Relaxed structures from a DFT study of B at the Σ5 (210)[001] symmetric tilt grain boundary in fcc Ir

They can include metastable forms and reference structures, such as a clean host or a free molecule. Learned potentials proposed many of the starting structures, and made any amorphous part.

A bicrystal and its third vector (BIr150), relaxed in r2SCAN:
151
Lattice="9.6125 4.2988 0.0016 0 8.5976 0.0032 0.0001 0.01 26.6616" pbc="T T T"
Ir 0 0.474 1.173
Ir 1.923 4.774 1.171
Ir 5.768 4.772 1.173
Ir 3.846 9.072 1.177
Ir 7.69 9.071 1.173
Ir 0 3.013 1.84
Ir 3.845 3.013 1.841
Ir 1.923 7.312 1.837
Ir 5.768 7.311 1.841
Ir 7.69 11.61 1.841
Ir 0 5.592 2.746
Ir 3.845 5.592 2.747
Ir 1.923 1.291 2.75
Ir 7.689 5.59 2.75
Ir 5.768 9.889 2.75
Ir 1.923 3.854 3.64
Ir 5.767 3.852 3.639
Ir -0.001 8.152 3.642
Ir 3.846 8.152 3.643
Ir 7.69 8.151 3.642
Ir 1.923 6.453 4.448
Ir 0 2.152 4.451
Ir 3.845 2.152 4.452
Ir 5.768 6.451 4.452
Ir 7.69 10.75 4.452
Ir 3.847 4.729 5.323
Ir 7.689 4.728 5.328
Ir 1.923 9.025 5.331
Ir 5.769 9.027 5.328
Ir 9.611 9.028 5.323
Ir 1.923 3.014 6.216
Ir 5.766 3.013 6.225
Ir -0.001 7.311 6.229
Ir 3.846 7.311 6.231
Ir 7.692 7.312 6.228
Ir -0.001 1.306 7.008
Ir 1.923 5.61 6.996
Ir 5.769 5.608 7.011
Ir 3.846 9.904 7.012
Ir 7.689 9.906 7.011
Ir 0.004 3.893 7.902
Ir 3.841 3.893 7.903
Ir 7.692 3.889 7.912
Ir 1.923 8.185 7.913
Ir 5.766 8.188 7.915
Ir 1.923 2.173 8.767
Ir 0 6.465 8.785
Ir 3.845 6.465 8.787
Ir 7.69 6.462 8.783
Ir 5.768 10.761 8.783
Ir 0.005 0.466 9.607
Ir 1.923 4.759 9.578
Ir 5.767 4.763 9.603
Ir 3.841 9.064 9.612
Ir 7.691 9.062 9.603
Ir 3.853 3.041 10.464
Ir 1.923 7.315 10.505
Ir 5.771 7.319 10.488
Ir 9.605 7.34 10.464
Ir 7.687 11.618 10.489
Ir 1.923 1.263 11.34
Ir 3.854 5.596 11.4
Ir 7.684 5.592 11.394
Ir 5.774 9.891 11.394
Ir 9.604 9.895 11.4
Ir 5.773 3.838 12.079
Ir 1.923 3.912 12.075
Ir 3.866 8.12 12.092
Ir 7.685 8.137 12.082
Ir 9.592 12.419 12.092
B 1.923 2.066 13.3
Ir 4.011 2.097 13.3
Ir 1.923 6.384 13.3
Ir 5.77 6.381 13.302
Ir 9.447 6.396 13.3
Ir 7.688 10.679 13.301
Ir 5.773 3.836 14.516
Ir 1.923 3.911 14.526
Ir 3.866 8.119 14.509
Ir 7.685 8.135 14.519
Ir 9.592 12.418 14.509
Ir 3.854 5.595 15.201
Ir 7.684 5.591 15.206
Ir 5.774 9.89 15.206
Ir 9.604 9.894 15.201
Ir 1.923 1.262 15.26
Ir 3.853 3.04 16.137
Ir 1.923 7.314 16.093
Ir 5.771 7.318 16.112
Ir 9.605 7.339 16.137
Ir 7.687 11.617 16.112
Ir 0.005 0.465 16.99
Ir 1.923 4.758 17.02
Ir 5.767 4.762 16.998
Ir 3.841 9.063 16.995
Ir 7.691 9.061 16.998
Ir 1.923 2.172 17.833
Ir 0 6.463 17.812
Ir 3.845 6.463 17.814
Ir 7.69 6.46 17.818
Ir 5.768 10.759 17.818
Ir 0.004 3.892 18.696
Ir 3.841 3.892 18.698
Ir 7.692 3.888 18.683
Ir 1.923 8.184 18.685
Ir 5.766 8.187 18.686
Ir -0.001 1.304 19.59
Ir 1.923 5.609 19.601
Ir 5.769 5.606 19.589
Ir 3.846 9.902 19.595
Ir 7.689 9.905 19.589
Ir 1.923 3.012 20.384
Ir 5.766 3.011 20.368
Ir 0 7.309 20.367
Ir 3.846 7.309 20.368
Ir 7.692 7.309 20.372
Ir 3.847 4.728 21.278
Ir 7.689 4.727 21.273
Ir 1.923 9.024 21.277
Ir 5.769 9.025 21.273
Ir 9.611 9.027 21.278
Ir 0.001 2.151 22.148
Ir 3.845 2.151 22.149
Ir 5.768 6.449 22.149
Ir 7.69 10.748 22.149
Ir 1.923 6.451 22.15
Ir 1.923 3.851 22.959
Ir 5.768 3.85 22.954
Ir 0 8.149 22.954
Ir 3.846 8.149 22.956
Ir 7.691 8.149 22.957
Ir 7.69 5.59 23.85
Ir 5.769 9.889 23.85
Ir 1.923 1.292 23.85
Ir 0 5.592 23.851
Ir 3.845 5.592 23.853
Ir 0 3.015 24.759
Ir 3.846 3.015 24.761
Ir 1.923 7.314 24.761
Ir 5.768 7.313 24.761
Ir 7.69 11.612 24.761
Ir 0 0.47 25.426
Ir 1.923 4.769 25.427
Ir 5.768 4.768 25.429
Ir 3.846 9.068 25.431
Ir 7.691 9.067 25.429
Ir 1.923 2.219 26.636
Ir 0.001 6.525 26.635
Ir 3.845 6.525 26.636
Ir 7.693 6.522 26.637
Ir 5.765 10.82 26.637

A bicrystal and its third vector (BIr60), relaxed in r2SCAN:
61
Lattice="5.7675 4.2988 0.0021 -1.9225 4.2988 0.0017 0.0013 0.011 26.7607" pbc="T T T"
Ir 0.005 0.481 1.172
Ir 1.924 4.782 1.176
Ir 0.002 3.019 1.844
Ir 3.847 3.021 1.843
Ir 3.848 5.598 2.749
Ir 0.002 5.598 2.753
Ir 1.925 3.86 3.642
Ir 3.846 8.16 3.643
Ir 0.001 2.16 4.452
Ir 1.925 6.459 4.456
Ir 0.001 4.735 5.33
Ir 3.847 4.735 5.327
Ir 1.922 3.021 6.22
Ir 3.849 7.319 6.228
Ir 0.002 1.314 7.012
Ir 1.924 5.617 7.011
Ir 0.001 3.897 7.908
Ir 3.846 3.899 7.913
Ir 1.923 2.179 8.775
Ir 3.849 6.467 8.781
Ir 0.005 0.47 9.621
Ir 1.92 4.765 9.607
Ir -0.007 3.033 10.488
Ir 3.851 3.039 10.466
Ir -0.003 5.559 11.36
Ir 3.849 5.585 11.389
Ir 1.943 3.882 12.114
Ir 3.828 8.12 12.115
Ir -0.172 2.067 13.348
B 1.914 2.044 13.35
Ir 2.081 6.362 13.353
Ir 1.945 3.882 14.587
Ir 3.829 8.119 14.586
Ir -0.001 5.559 15.343
Ir 3.851 5.585 15.311
Ir -0.005 3.032 16.209
Ir 3.853 3.039 16.235
Ir 0.006 0.469 17.076
Ir 1.921 4.765 17.097
Ir 1.924 2.179 17.926
Ir 3.851 6.466 17.92
Ir 0.003 3.897 18.789
Ir 3.847 3.899 18.788
Ir 0.003 1.313 19.685
Ir 1.926 5.616 19.693
Ir 1.924 3.02 20.479
Ir 3.85 7.318 20.472
Ir 0.003 4.735 21.375
Ir 3.848 4.735 21.374
Ir 0.003 2.159 22.246
Ir 1.926 6.457 22.249
Ir 1.927 3.859 23.058
Ir 3.848 8.159 23.056
Ir 0.004 5.599 23.952
Ir 3.85 5.599 23.95
Ir 0.004 3.023 24.855
Ir 3.848 3.023 24.857
Ir 0.004 0.478 25.526
Ir 1.927 4.778 25.529
Ir 1.926 2.231 26.735
Ir 3.85 6.53 26.737
